Relaxed point defects in Ba2PrGaS5 (Ima2)

Each is one defect in a periodic cell, named by the atoms that it adds and removes. Nearby atoms may have rearranged, and its site needn't be the most stable one. Unless it was free, the lattice is the bulk crystal's, which may come from another functional.

One interstitial Pr atom (Ba16Ga8Pr9S40, charge +2, atomic moments summing to 0.6 μB), loosely relaxed in r2SCAN:
73
Lattice="0 -8.2951 8.1716 0 8.2951 8.1716 -13.6472 0 0" pbc="T T T"
S -1.169 -1.257 2.722
Ba -10.359 -1.297 2.757
S -5.223 -0.989 2.85
S -8.277 1.329 2.83
Ba -3.252 1.382 2.83
S -12.247 1.444 3.226
Ba -6.596 -3.466 3.455
S -3.391 -3.838 4.044
Ga -6.839 0.141 4.062
Ba -6.804 3.972 4.055
Ga -13.63 -0.061 4.214
S -10.107 4.028 4.162
S -8.371 -1.006 5.22
S -12.133 -1.182 5.417
S -5.369 1.15 5.383
S -1.593 0.792 5.506
Pr -10.258 1.392 5.494
Pr -3.558 -1.37 5.554
S -5.945 -3.4 6.436
S -5.575 5.488 6.596
Ba -3.452 -5.454 6.797
S -12.405 -5.167 6.782
Ba -3.354 2.859 6.841
Ba -10.118 -2.862 6.9
S -12.288 2.803 6.892
Ba -10.299 5.51 6.867
S -1.564 -2.724 7.109
S -8.267 2.753 7.127
S -1.356 5.493 7.171
S -8.494 -5.771 7.661
Ba -6.961 -0.192 7.979
Ga -6.79 4.239 7.99
Ba -0.202 -8.143 8.094
S -3.438 8.094 8.137
Ga -0.037 -3.999 8.179
S -3.847 -0.428 8.194
Ba -13.562 0.008 8.195
S -10.268 0.174 8.191
Ga -13.595 4.04 8.249
S -10.709 -8.094 8.285
Ga -6.889 -4.222 8.301
Ba -6.672 8.143 8.275
S -8.288 5.45 9.205
S -5.152 3.447 9.304
S -1.422 -5.25 9.377
S -5.219 -5.136 9.46
S -12.12 -3.061 9.477
S -8.24 -2.947 9.513
S -1.485 2.952 9.458
Pr -3.161 5.619 9.548
Pr -10.052 2.677 9.569
S -12 4.877 9.576
Pr -3.242 -2.856 9.652
Pr -10.381 -5.478 9.778
S -7.644 1.244 10.689
S -1.372 -1.222 10.908
Ba -3.626 1.285 10.854
Ba -10.205 -1.249 10.998
S -12.13 1.401 11.192
S -5.27 -1.672 11.274
Ga -6.725 -0.298 12.137
Ga -0.022 0.05 12.181
Ba -0.146 4.158 12.233
Ba -13.562 -4.025 12.315
S -3.103 -4.009 12.3
S -9.74 3.784 12.32
Pr -7.573 2.344 13.325
S -1.569 1.076 13.403
S -12.304 -1.16 13.481
Pr -3.328 -1.447 13.634
S -8.426 -0.599 13.599
S -5.245 0.798 13.558
Pr -10.712 1.303 13.866

One interstitial Ga atom (Ba16Ga9Pr8S40, charge +3), relaxed in r2SCAN:
73
Lattice="0 -8.2951 8.1716 0 8.2951 8.1716 -13.6472 0 0" pbc="T T T"
Ba -6.786 -0.009 0.058
Ba -3.338 1.233 2.724
S -8.24 1.21 2.797
Ba -10.362 -1.263 2.853
S -1.216 -1.2 2.886
S -5.286 -1.389 2.995
S -12.047 1.6 3.211
Ga -6.809 -0.08 4.036
Ba -6.854 -4.086 4.123
S -3.253 -3.92 4.13
Ba 0 -4.17 4.172
Ga -13.555 0.155 4.179
S -9.623 4.153 4.328
S -5.382 1.087 5.308
S -8.321 -1.048 5.361
S -1.519 1.097 5.386
Pr -3.399 -1.341 5.471
S -12.124 -0.941 5.492
Pr -10.168 1.368 5.573
Ga -8.08 5.003 5.731
S -5.884 5.259 6.43
Ba -3.315 -5.467 6.749
Ba -3.477 2.836 6.841
Ba -10.233 -2.828 6.876
S -8.298 -5.612 6.996
S -12.267 -5.403 6.954
S -5.384 -2.843 6.953
S -12.198 2.842 6.998
S -1.397 -2.73 7.116
S -1.435 5.443 7.061
S -8.412 3.125 7.188
Ba -10.719 5.673 7.165
Ga -6.818 -4.241 8.024
Ba -0.14 -8.187 8.091
Ba -6.794 -0.147 8.149
S -3.555 7.856 8.112
S -10.512 -8.056 8.196
Ga -13.615 -4.103 8.23
S -3.506 -0.181 8.157
Ba -0.049 0.081 8.192
S -10.069 0.273 8.211
Ga -0.039 4.051 8.207
Ga -6.818 4.32 8.357
S -5.224 -5.415 9.11
Pr -10.192 -5.591 9.446
S -1.459 -5.285 9.386
S -8.256 -3.191 9.372
Pr -3.362 -2.773 9.436
S -1.521 2.967 9.446
S -5.216 3.355 9.462
S -8.291 5.472 9.515
S -12.06 -3.2 9.569
Pr -10.264 2.813 9.63
S -12.264 5.059 9.64
Pr -3.135 5.512 9.703
Ba -10.144 -1.297 10.91
Ba -3.514 1.284 10.926
S -1.468 -1.351 11.006
S -5.471 -1.438 11.103
S -12.231 1.352 11.067
S -8.257 1.323 11.265
Ba -6.403 -4.607 11.676
Ga -0.039 -0.017 12.136
S -3.345 -3.997 12.156
Ba -0.138 -4.111 12.285
Ga -6.82 -0.076 12.305
S -10.219 3.986 12.276
S -12.194 -1.097 13.366
S -1.546 0.947 13.465
Pr -3.423 -1.429 13.556
S -5.316 0.95 13.566
Pr -10.366 1.439 13.598
S -8.456 -1.013 13.717

One interstitial Ga atom (Ba16Ga9Pr8S40, charge +1), relaxed in r2SCAN:
73
Lattice="0 -8.2951 8.1716 0 8.2951 8.1716 -13.6472 0 0" pbc="T T T"
S -1.254 -1.171 2.705
S -8.005 1.098 2.699
Ba -3.367 1.307 2.707
Ba -10.275 -1.264 2.79
S -5.295 -1.448 3.021
S -11.988 1.532 3.447
Ba -13.593 -3.963 3.908
S -3.171 -3.914 4.092
Ga -6.764 -0.12 4.109
Ga -13.611 0.022 4.135
Ba -6.636 4.029 4.052
S -9.836 3.933 4.179
S -1.537 1.047 5.338
S -5.343 1.093 5.292
S -12.178 -1.135 5.383
S -8.343 -1.043 5.389
Pr -3.448 -1.34 5.461
Pr -10.167 1.319 5.672
S -12.681 -5.358 6.539
Ba -3.24 -5.44 6.806
Ba -10.128 5.443 6.847
Ba -10.271 -2.906 6.869
S -5.412 -2.847 6.859
S -12.194 2.845 6.941
Ba -3.494 2.794 6.885
S -5.57 5.415 6.865
S -1.553 5.246 6.957
S -8.291 -5.523 7.094
S -1.469 -2.558 7.117
S -8.234 2.71 7.237
Ba -0.19 7.806 7.782
Ga -0.068 -4.034 8.039
Ga -6.776 -4.15 8.092
Ba -0.042 0.151 8.124
Ga -13.634 4.073 8.15
S -3.469 8.016 8.146
Ba -6.839 -0.081 8.182
S -3.599 -0.135 8.162
S -10.381 0.113 8.248
S -10.644 -7.828 8.277
Ga -6.831 4.165 8.259
Ga -12.775 -6.417 9.323
S -5.245 -5.169 9.347
S -12.115 5.207 9.342
S -8.179 -2.994 9.411
S -1.449 3.015 9.448
S -1.577 -4.958 9.468
S -12.008 -3.577 9.485
Pr -3.429 -2.693 9.51
S -5.253 3.24 9.533
S -8.309 5.309 9.465
Pr -10.194 2.755 9.591
Pr -3.34 5.488 9.603
Pr -9.747 -5.451 9.757
S -1.238 -1.342 10.759
S -8.148 1.302 10.903
Ba -3.421 1.278 10.938
Ba -10.219 -1.351 10.962
S -5.42 -1.355 11.242
S -12.195 1.377 11.212
S -3.376 -3.947 12.227
Ga -0.013 -0.084 12.157
S -10.136 3.962 12.241
Ba -0.104 -4.067 12.318
Ga -6.862 0.086 12.294
Ba -6.83 4.099 12.266
S -12.182 -1.25 13.409
S -1.641 0.733 13.455
S -5.341 1.165 13.534
Pr -3.58 -1.459 13.628
S -8.453 -0.767 13.622
Pr -10.438 1.474 13.698
Ba -6.704 -0.023 16.288

One interstitial Ga atom (Ba16Ga9Pr8S40, charge +2, atomic moments summing to 0.6 μB), loosely relaxed in r2SCAN:
73
Lattice="0 -8.2951 8.1716 0 8.2951 8.1716 -13.6472 0 0" pbc="T T T"
S -1.292 -1.189 2.709
S -7.969 1.041 2.678
Ba -3.405 1.298 2.72
Ba -10.286 -1.261 2.787
S -5.292 -1.462 3.035
S -12.073 1.514 3.359
S -3.156 -3.92 4.097
Ga -6.756 -0.146 4.137
Ga -0.011 0.004 4.129
Ba -6.591 4.03 4.08
S -9.815 3.923 4.176
Ba -0.114 4.211 4.188
S -1.567 1.032 5.343
S -5.351 1.092 5.314
S -12.191 -1.112 5.38
S -8.368 -1.026 5.4
Pr -3.456 -1.349 5.459
Pr -10.214 1.319 5.671
S -12.739 -5.412 6.497
Ba -3.251 -5.449 6.794
S -5.412 -2.84 6.822
Ba -10.136 5.401 6.83
Ba -10.265 -2.905 6.862
Ba -3.485 2.802 6.898
S -12.226 2.862 6.91
S -5.578 5.385 6.86
S -1.549 5.3 6.973
S -8.256 -5.513 7.083
S -1.501 -2.561 7.205
S -8.267 2.689 7.246
Ba -0.271 7.926 7.844
Ga -0.079 -4.05 7.967
Ga -6.747 -4.124 8.076
Ba -0.063 0.196 8.123
Ga -13.641 4.11 8.144
S -3.597 -0.154 8.184
Ba -6.836 -0.06 8.2
S -10.415 0.1 8.245
S -3.497 8.009 8.156
S -10.789 -7.596 8.342
Ga -6.853 4.151 8.258
Ga -12.574 -6.22 9.287
S -12.11 5.233 9.324
S -1.387 -5.246 9.414
S -5.217 -5.128 9.353
S -8.14 -2.935 9.397
S -1.446 3.021 9.436
S -11.975 -3.754 9.459
Pr -3.407 -2.695 9.546
S -5.281 3.219 9.534
S -8.32 5.324 9.451
Pr -10.204 2.753 9.584
Pr -3.35 5.467 9.606
Pr -9.562 -5.396 9.777
S -1.134 -1.407 10.731
Ba -3.427 1.285 10.931
Ba -10.25 -1.365 10.971
S -8.202 1.29 10.955
S -12.204 1.379 11.204
S -5.417 -1.356 11.253
Ba -13.594 4.323 12.042
S -3.332 -3.952 12.206
Ga -0.006 -0.097 12.169
S -10.157 3.988 12.234
Ga -6.875 0.077 12.319
Ba -6.828 4.095 12.263
S -1.671 0.706 13.426
S -12.173 -1.19 13.479
S -5.34 1.156 13.532
Pr -10.417 1.512 13.636
Pr -3.594 -1.467 13.652
S -8.477 -0.755 13.663
Ba -6.657 -0.054 16.279

S in place of one Ba atom (Ba15Ga8Pr8S41, charge +2), loosely relaxed in r2SCAN:
72
Lattice="0 -8.2951 8.1716 0 8.2951 8.1716 -13.6472 0 0" pbc="T T T"
Ba -0.051 0.001 0.172
Ba -10.201 -1.314 2.769
S -8.185 1.247 2.786
Ba -3.484 1.337 2.769
S -1.45 -1.254 2.948
S -12.183 1.332 2.901
S -5.435 -1.374 3.045
S -10.138 3.892 4.047
Ba -0.072 4.053 4.026
S -3.349 -3.96 4.115
Ba -0.027 -3.872 4.11
Ga -13.623 0.044 4.114
Ga -6.852 0.025 4.157
S -1.495 1.175 5.292
Pr -10.24 1.503 5.279
Pr -3.504 -1.332 5.434
S -5.353 1.124 5.363
S -12.123 -0.951 5.454
S -8.419 -0.838 5.505
S -0.998 5.523 6.728
Ba -3.383 -5.505 6.833
Ba -3.419 2.901 6.828
Ba -10.283 5.457 6.78
Ba -10.183 -2.847 6.866
S -5.416 -2.82 6.943
S -8.246 -5.561 7.037
S -1.44 -2.734 6.993
S -5.402 5.418 7.031
S -12.054 2.627 7.235
S -8.388 2.604 7.24
S -12.162 -5.354 7.251
Ga -0.123 -4.107 8.105
S -3.488 -0.151 8.116
Ba -0.307 0.141 8.053
Ba -6.807 8.217 8.102
Ga -6.849 -4.13 8.151
Ga -13.568 4.137 8.15
Ga -6.862 4.055 8.179
S -3.41 8.008 8.197
Ba -6.712 -0.038 8.274
S -10.909 -0.24 9.187
S -5.294 -5.144 9.401
S -8.319 -3.044 9.41
S -1.531 3.199 9.377
S -8.312 5.252 9.38
Pr -10.095 -5.607 9.475
S -1.51 -5.143 9.458
Pr -3.45 -2.735 9.506
S -5.315 3.088 9.477
S -12.13 5.234 9.464
S -11.919 -3.243 9.558
Pr -3.5 5.505 9.637
Pr -10.223 2.878 9.72
S -10.849 -1.683 10.581
S -1.304 -1.29 10.834
Ba -3.353 1.319 10.955
S -5.344 -1.309 11.082
S -8.196 1.378 11.099
S -12.29 1.795 11.449
Ga -13.634 0.099 12.016
Ba -6.847 -4.017 12.157
S -3.379 -3.907 12.217
Ga -6.822 -0.019 12.241
S -10.098 4.049 12.314
Ba -6.768 4.08 12.278
S -11.82 -1.294 12.502
Pr -10.082 1.311 13.441
S -8.27 -1.084 13.528
S -5.269 1.007 13.516
S -1.374 0.8 13.622
Pr -3.376 -1.431 13.661
S -10.447 0.136 16.105

S in place of one Ba atom (Ba15Ga8Pr8S41, charge +4), loosely relaxed in r2SCAN:
72
Lattice="0 -8.2951 8.1716 0 8.2951 8.1716 -13.6472 0 0" pbc="T T T"
S -8.261 1.221 2.712
S -5.341 -1.268 2.752
Ba -10.324 -1.246 2.792
Ba -3.294 1.327 2.865
S -1.444 -1.321 3.001
S -12.122 1.476 3.158
Ba -13.551 -3.929 3.981
Ga -6.817 -0.034 3.971
Ba -6.823 3.965 4.024
Ba -6.854 -4.057 4.085
S -3.333 -4.053 4.105
Ga -13.617 0.053 4.098
S -10.066 3.964 4.1
S -8.296 -1.068 5.273
S -5.337 0.982 5.294
S -12.113 -1.056 5.359
S -1.483 1.04 5.439
Pr -3.323 -1.396 5.488
Pr -10.209 1.369 5.47
Ba -10.195 5.366 6.786
Ba -3.3 -5.387 6.852
S -1.235 -2.892 6.86
Ba -10.15 -2.782 6.862
Ba -3.548 2.747 6.866
S -8.314 -5.588 7.049
S -5.363 -2.87 7.02
S -12.231 2.801 6.957
S -8.169 2.825 7.038
S -1.341 5.722 7.016
S -12.071 -5.571 7.178
S -5.28 5.58 7.193
S -11.448 -7.401 7.916
Ga -6.8 -4.267 8.12
Ba -13.597 -0.035 8.133
Ba -6.831 -0.032 8.121
S -3.025 8.089 8.134
Ba -6.796 -8.252 8.183
S -3.401 -0.257 8.181
S -10.206 0.234 8.189
Ga -13.491 4.121 8.21
Ga -6.82 4.218 8.211
Ga -0.03 -4.091 8.323
S -1.528 3.187 9.284
S -5.271 -5.355 9.364
S -8.223 -3.122 9.416
S -12.035 5.183 9.417
S -8.342 5.342 9.401
S -12.114 -3.009 9.455
Pr -3.511 -2.783 9.541
Pr -10.164 2.793 9.507
S -5.361 3.112 9.508
S -1.562 -5.035 9.551
Pr -10.209 -5.359 9.66
Pr -3.422 5.407 9.719
Ba -10.074 -1.316 10.932
Ba -3.427 1.327 10.882
S -8.211 1.392 11.141
S -5.487 -1.363 11.166
S -1.539 -1.282 11.158
S -12.329 1.418 11.165
Ba -13.546 -4.12 12.242
Ga -13.504 -0.2 12.169
S -10.249 4.009 12.228
S -3.46 -4.011 12.295
Ga -6.836 0.065 12.374
S -12.075 -1.32 13.345
Pr -3.625 -1.524 13.431
Pr -10.245 1.485 13.445
S -5.201 0.997 13.598
S -8.386 -0.86 13.707
S -1.298 0.665 13.911
S -1.132 -0.514 15.651

S in place of one Ba atom (Ba15Ga8Pr8S41, charge -2), relaxed in r2SCAN:
72
Lattice="0 -8.2951 8.1716 0 8.2951 8.1716 -13.6472 0 0" pbc="T T T"
S -5.736 -1.391 2.696
Ba -10.167 -1.424 2.762
S -12.266 1.226 2.781
Ba -3.449 1.269 2.838
S -8.231 1.338 3.006
S -1.5 -1.358 3.113
Ba -0.089 -4.087 4.147
Ga -6.851 -0.076 4.143
Ga -13.641 0.045 4.126
S -10.325 3.893 4.06
S -3.505 -3.965 4.171
Pr -10.122 1.466 5.332
S -8.335 -1.182 5.391
S -12.069 -0.941 5.391
S -5.166 0.679 5.398
S -1.471 1.118 5.416
Pr -3.253 -1.458 5.592
S -7.724 2.909 6.389
S -1.196 5.453 6.633
Ba -3.562 2.87 6.82
Ba -10.218 5.352 6.817
Ba -3.379 -5.515 6.94
S -8.235 -5.449 7.004
S -1.315 -2.951 7.023
Ba -10.32 -2.859 6.95
S -5.306 -2.865 7.116
S -12.218 2.703 7.142
S -12.176 -5.613 7.189
S -5.341 5.561 7.282
S -9.288 1.094 7.97
Ga -6.862 4.011 8.128
Ga -0.052 4.171 8.087
Ba -13.563 8.166 8.131
S -10.084 -8.186 8.227
Ba -6.781 -8.219 8.153
Ga -6.861 -4.126 8.236
S -3.252 -0.238 8.246
Ba -6.531 -0.128 8.249
Ba -0.023 -0.136 8.17
Ga -13.56 -4.228 8.334
S -3.272 8.067 8.266
S -10.583 -0.184 8.972
S -1.761 3.414 9.308
S -8.38 -3.021 9.413
S -8.54 4.761 9.411
S -12.274 5.264 9.441
S -5.366 -5.278 9.454
S -12.103 -3.095 9.547
S -5.399 2.955 9.488
Pr -10.237 -5.521 9.572
S -1.543 -5.169 9.568
Pr -3.417 -2.82 9.642
Pr -3.599 5.567 9.661
Pr -10.637 2.609 9.842
S -13.083 1.556 10.83
Ba -3.213 1.342 10.977
S -5.366 -1.198 11.061
S -1.468 -1.487 11.247
S -8.313 1.455 11.384
Ba -6.95 -3.839 12.055
Ba -13.539 -4.18 12.209
S -3.674 -3.975 12.282
Ga -6.86 0.032 12.305
Ga -0.003 -0.04 12.272
Ba -6.845 4.093 12.294
S -10.499 3.847 12.405
S -11.993 -0.947 13.411
S -5.257 1.028 13.552
Pr -3.394 -1.412 13.703
S -8.172 -1.137 13.668
S -1.503 0.928 13.665
Pr -10.098 1.19 13.695

S in place of one Ba atom (Ba15Ga8Pr8S41, charge -4), relaxed in r2SCAN:
72
Lattice="0 -8.2951 8.1716 0 8.2951 8.1716 -13.6472 0 0" pbc="T T T"
Ba -0.061 -0.008 0.053
Ba -10.204 -1.462 2.731
Ba -3.45 1.34 2.837
S -1.505 -1.28 2.943
S -5.345 -1.322 2.952
S -12.203 1.327 2.956
S -8.21 1.323 2.988
Ba -0.062 -4.054 4.019
S -3.393 -3.949 4.105
Ga -6.799 -0.044 4.118
Ga -0.004 -0.007 4.066
S -10.237 3.902 4.094
S -12.165 -1.195 5.234
S -8.288 -1.24 5.264
S -1.475 0.988 5.417
Pr -10.2 1.373 5.369
Pr -3.373 -1.416 5.475
S -5.283 0.874 5.478
Ba -10.253 -2.936 6.837
S -8.039 2.828 6.787
Ba -3.414 2.875 6.801
Ba -3.397 -5.481 6.875
Ba -10.185 5.365 6.902
S -1.47 5.548 6.861
S -8.232 -5.507 6.992
S -1.382 -2.934 6.997
S -12.296 2.8 6.996
S -5.351 5.558 7.016
S -12.184 -5.597 7.146
S -5.368 -2.838 7.051
S -10.205 0.106 7.844
Ba -13.532 -0.262 8.123
Ga -6.773 4.116 8.135
Ga -0.021 4.24 8.075
Ba -6.798 -8.282 8.173
Ga -6.882 -4.146 8.198
S -3.282 -0.237 8.195
Ba -6.941 -0.142 8.186
S -3.441 8.201 8.192
S -10.147 -8.148 8.266
Ga -13.568 -4.195 8.264
S -1.685 3.449 9.328
S -8.383 -3.045 9.418
S -5.139 3.24 9.391
S -8.168 5.295 9.394
S -12.306 5.435 9.352
Pr -3.46 5.64 9.42
Pr -10.214 -5.501 9.549
S -5.352 -5.205 9.454
S -1.495 -5.183 9.532
S -12.084 -3.049 9.452
Pr -3.42 -2.798 9.579
Pr -10.421 2.027 9.904
S -13.248 1.532 10.722
S -7.686 1.592 10.777
Ba -3.178 1.351 10.891
S -5.361 -1.311 11.065
S -1.459 -1.494 11.216
S -10.467 -0.192 11.254
S -3.56 -4.004 12.247
Ba -6.958 -3.938 12.191
Ga -6.841 0.083 12.178
Ba -6.703 4.146 12.217
Ba -13.464 -4.032 12.26
Ga -13.604 -0.04 12.261
S -10.403 3.692 12.286
S -5.254 1.087 13.451
Pr -3.438 -1.356 13.569
S -8.128 -1.026 13.638
Pr -10.222 1.047 13.637
S -1.535 0.962 13.601
S -12.311 -1.049 13.784

S in place of one Ba atom (Ba15Ga8Pr8S41, charge +1, atomic moments summing to 0.6 μB), loosely relaxed in r2SCAN:
72
Lattice="0 -8.2951 8.1716 0 8.2951 8.1716 -13.6472 0 0" pbc="T T T"
Ba -10.219 -1.311 2.764
Ba -3.403 1.343 2.773
S -1.409 -1.306 2.924
S -8.186 1.307 2.871
S -12.212 1.386 2.906
S -5.402 -1.373 3.001
S -10.175 3.92 4.036
Ba -0.013 -4.066 4.057
S -3.361 -3.947 4.091
Ga -13.621 0.032 4.093
Ga -6.817 -0.001 4.128
Pr -10.245 1.495 5.248
S -1.491 1.103 5.338
Pr -3.456 -1.353 5.413
S -12.104 -0.969 5.406
S -5.325 1.077 5.364
S -8.385 -0.895 5.455
Ba -3.427 -5.477 6.85
Ba -10.16 -2.925 6.771
Ba -10.216 5.448 6.798
Ba -3.422 2.866 6.853
S -8.237 -5.551 7.003
S -5.398 -2.823 6.972
S -1.406 -2.733 6.971
S -5.451 5.415 6.992
S -1.385 5.464 7.004
S -12.126 2.711 7.113
S -12.14 -5.412 7.184
S -8.377 2.604 7.211
Ga -0.101 -4.162 8.008
S -10.243 -8.12 8.107
S -3.435 -0.182 8.15
Ga -6.848 -4.147 8.161
Ba -0.207 0.117 8.168
Ga -13.613 4.124 8.168
Ga -6.857 4.057 8.182
S -3.44 8.066 8.191
Ba -13.6 8.25 8.165
Ba -6.717 -0.07 8.269
S -10.493 -0.151 8.566
S -5.291 -5.145 9.437
S -8.345 -3.072 9.405
S -1.488 3.091 9.431
S -12.138 5.223 9.43
S -8.316 5.193 9.435
Pr -10.081 -5.576 9.494
S -1.429 -5.056 9.511
S -11.925 -2.988 9.489
S -5.304 3.09 9.462
Pr -3.41 -2.726 9.56
Pr -3.415 5.513 9.552
Pr -10.231 2.838 9.68
S -10.996 -1.29 10.136
S -1.349 -1.312 11.032
Ba -3.376 1.312 10.971
S -5.368 -1.315 11.104
S -8.222 1.356 11.074
S -12.28 1.501 11.201
Ba -6.848 -4.019 12.165
Ga -6.847 -0.006 12.241
Ba -13.628 -4.061 12.324
S -3.38 -3.923 12.251
Ga -13.611 0.003 12.266
S -10.208 3.954 12.269
Ba -6.78 4.064 12.257
Pr -10.179 1.161 13.442
S -12.126 -1.104 13.479
S -8.28 -1.08 13.533
S -5.312 1.042 13.509
Pr -3.417 -1.391 13.638
S -1.493 0.997 13.583
Ba -6.821 -0.052 16.285

S in place of one Ba atom (Ba15Ga8Pr8S41, charge +3, atomic moments summing to 0.6 μB), loosely relaxed in r2SCAN:
72
Lattice="0 -8.2951 8.1716 0 8.2951 8.1716 -13.6472 0 0" pbc="T T T"
S -5.309 -1.239 2.705
S -8.277 1.214 2.715
Ba -10.338 -1.281 2.817
Ba -3.25 1.302 2.816
S -1.443 -1.371 3.061
S -12.118 1.455 3.183
Ga -6.79 -0.024 3.946
Ba -13.569 -4.045 4.027
Ba -6.808 3.968 4.048
Ba -6.827 -4.026 4.061
S -3.427 -3.998 4.106
Ga -13.605 0.018 4.116
S -10.089 3.97 4.129
Ba -13.602 4.172 4.123
S -8.258 -1.075 5.254
S -5.314 1.004 5.271
S -12.11 -1.08 5.396
S -1.468 1.043 5.432
Pr -3.334 -1.393 5.492
Pr -10.207 1.357 5.487
Ba -10.286 5.403 6.793
Ba -3.325 -5.371 6.854
S -1.267 -2.856 6.891
Ba -10.105 -2.772 6.886
Ba -3.493 2.744 6.893
S -5.393 -2.86 7.047
S -12.191 2.755 7.013
S -8.179 2.846 7.036
S -8.332 -5.601 7.109
S -12.078 -5.501 7.135
S -1.458 5.374 7.154
S -5.298 5.578 7.155
S -11.552 -7.337 7.9
S -2.895 8.104 7.984
Ba -6.807 -0.014 8.131
Ba -6.774 -8.268 8.186
Ga -6.805 -4.266 8.164
S -3.421 -0.239 8.198
Ba -13.596 -0.036 8.161
S -10.128 0.2 8.183
Ga -13.53 4.061 8.246
Ga -6.817 4.23 8.203
Ga -0.029 -4.078 8.309
S -5.275 -5.364 9.388
S -1.48 3.063 9.445
S -8.349 5.364 9.377
S -8.231 -3.132 9.469
S -12.116 -3.012 9.463
Pr -10.152 2.779 9.499
S -5.35 3.126 9.493
S -12.047 5.12 9.458
S -1.551 -5.018 9.552
Pr -3.501 -2.773 9.551
Pr -10.224 -5.359 9.686
Pr -3.353 5.406 9.67
Ba -10.121 -1.311 10.962
Ba -3.453 1.312 10.968
S -12.183 1.361 11.065
S -5.487 -1.381 11.192
S -1.542 -1.3 11.182
S -8.186 1.391 11.163
Ga -13.572 -0.043 12.158
S -10.206 4.019 12.247
S -3.475 -4.034 12.27
Ga -6.836 0.039 12.396
S -12.214 -1.263 13.372
Pr -10.232 1.511 13.447
Pr -3.549 -1.556 13.46
S -5.216 0.962 13.643
S -1.237 1.208 13.581
S -8.42 -0.86 13.722
S -1.153 -0.569 15.158

S in place of one Ba atom (Ba15Ga8Pr8S41, charge -1, atomic moments summing to 0.7 μB), relaxed in r2SCAN:
72
Lattice="0 -8.2951 8.1716 0 8.2951 8.1716 -13.6472 0 0" pbc="T T T"
Ba -10.22 -1.333 2.773
Ba -3.428 1.301 2.784
S -5.417 -1.374 2.912
S -12.224 1.276 2.904
S -8.222 1.31 2.942
S -1.442 -1.361 3.019
Ba -6.829 -4.154 4.146
S -3.415 -3.974 4.104
Ga -13.638 0.001 4.129
Ga -6.812 -0.035 4.112
S -10.263 3.868 4.083
Ba -0.019 -4.102 4.159
Pr -10.229 1.429 5.336
S -8.325 -1.078 5.374
S -5.268 0.94 5.393
S -1.501 1.098 5.357
Pr -3.399 -1.425 5.464
S -12.115 -0.973 5.456
Ba -3.442 2.861 6.844
Ba -10.235 5.439 6.793
Ba -3.414 -5.492 6.882
Ba -10.251 -2.883 6.902
S -8.155 2.776 6.897
S -12.222 -5.529 6.964
S -8.266 -5.501 7.012
S -5.376 -2.846 7.044
S -1.392 5.45 6.985
S -1.406 -2.827 7.071
S -5.372 5.512 7.093
S -12.138 2.724 7.174
S -10.209 -8.136 8.15
S -9.783 0.374 8.141
Ba -13.591 8.26 8.147
Ga -13.596 -4.204 8.204
Ga -6.885 -4.141 8.221
S -3.409 -0.209 8.19
Ba -0.214 0.061 8.173
Ga -13.631 4.128 8.179
Ga -6.818 4.105 8.158
S -3.368 8.077 8.2
Ba -6.657 -0.076 8.256
S -11.008 -0.642 9.381
S -1.524 3.106 9.437
S -8.343 5.14 9.424
Pr -10.203 -5.547 9.516
S -5.341 -5.212 9.459
S -1.511 -5.206 9.473
S -12.07 -3.293 9.54
S -8.379 -3.06 9.456
S -5.318 3.08 9.457
S -12.17 5.237 9.454
Pr -3.418 5.518 9.548
Pr -3.413 -2.805 9.563
Pr -10.246 2.852 9.696
Ba -3.405 1.319 10.988
S -5.373 -1.315 11.098
S -1.4 -1.347 11.072
S -8.202 1.448 11.177
S -12.325 1.542 11.213
Ba -13.575 -4.108 12.237
Ba -6.955 -4.021 12.196
Ga -13.619 -0.007 12.247
S -3.449 -3.943 12.264
Ga -6.857 -0.003 12.252
S -10.234 3.994 12.293
S -12.162 -1.06 13.532
S -5.311 1.01 13.55
S -1.519 0.988 13.546
Pr -10.215 1.203 13.482
Pr -3.404 -1.388 13.643
S -8.268 -1.088 13.563
Ba -6.847 0.008 16.319

S in place of one Ba atom (Ba15Ga8Pr8S41, charge -3, atomic moments summing to 0.7 μB), relaxed in r2SCAN:
72
Lattice="0 -8.2951 8.1716 0 8.2951 8.1716 -13.6472 0 0" pbc="T T T"
Ba -10.185 -1.43 2.727
S -5.48 -1.34 2.817
Ba -3.434 1.316 2.813
S -12.235 1.31 2.901
S -1.501 -1.32 2.956
S -8.22 1.332 2.96
Ba -0.057 -4.103 4.049
S -3.447 -3.946 4.108
Ga -6.815 -0.039 4.091
Ga -0.01 -0.01 4.06
S -10.28 3.902 4.085
S -12.152 -1.162 5.237
S -8.294 -1.213 5.275
S -5.25 0.833 5.422
S -1.48 1.012 5.394
Pr -10.203 1.367 5.37
Pr -3.355 -1.426 5.495
S -7.999 2.805 6.675
Ba -3.446 2.85 6.819
Ba -10.205 5.38 6.839
Ba -3.385 -5.475 6.881
Ba -10.255 -2.865 6.883
S -1.412 5.514 6.858
S -8.223 -5.462 6.985
S -1.37 -2.922 6.982
S -12.271 2.783 7.023
S -5.363 -2.824 7.077
S -5.395 5.566 7.107
S -12.183 -5.568 7.168
S -10.189 0.199 7.89
Ba -13.532 -0.204 8.09
Ga -6.823 4.063 8.13
Ga -0.032 4.192 8.109
S -10.142 -8.158 8.241
Ba -6.761 -8.2 8.161
Ga -6.874 -4.12 8.224
S -3.287 -0.236 8.2
Ba -6.934 -0.108 8.164
Ba -13.644 8.246 8.173
S -3.377 8.163 8.177
Ga -13.57 -4.158 8.281
S -5.348 -5.224 9.447
S -8.379 -3.033 9.445
S -5.221 3.16 9.415
S -1.687 3.381 9.369
S -12.253 5.315 9.395
S -1.505 -5.153 9.531
S -12.095 -3.008 9.479
S -8.422 4.888 9.451
Pr -3.489 5.601 9.476
Pr -10.234 -5.487 9.578
Pr -3.422 -2.796 9.579
Pr -10.402 2.355 9.775
S -13.008 1.491 10.71
Ba -3.274 1.32 10.911
S -7.789 1.486 10.853
S -5.358 -1.326 11.09
S -1.481 -1.468 11.227
S -10.183 0.019 11.182
Ba -6.949 -3.967 12.172
Ga -13.64 -0.015 12.228
Ga -6.826 0.012 12.239
Ba -13.517 -4.066 12.253
S -3.563 -4.004 12.27
S -10.382 3.748 12.327
Ba -6.768 4.137 12.252
S -5.257 1.065 13.486
Pr -3.43 -1.386 13.608
S -12.204 -0.998 13.615
S -1.514 1.003 13.567
S -8.153 -1.025 13.686
Pr -10.188 1.167 13.679
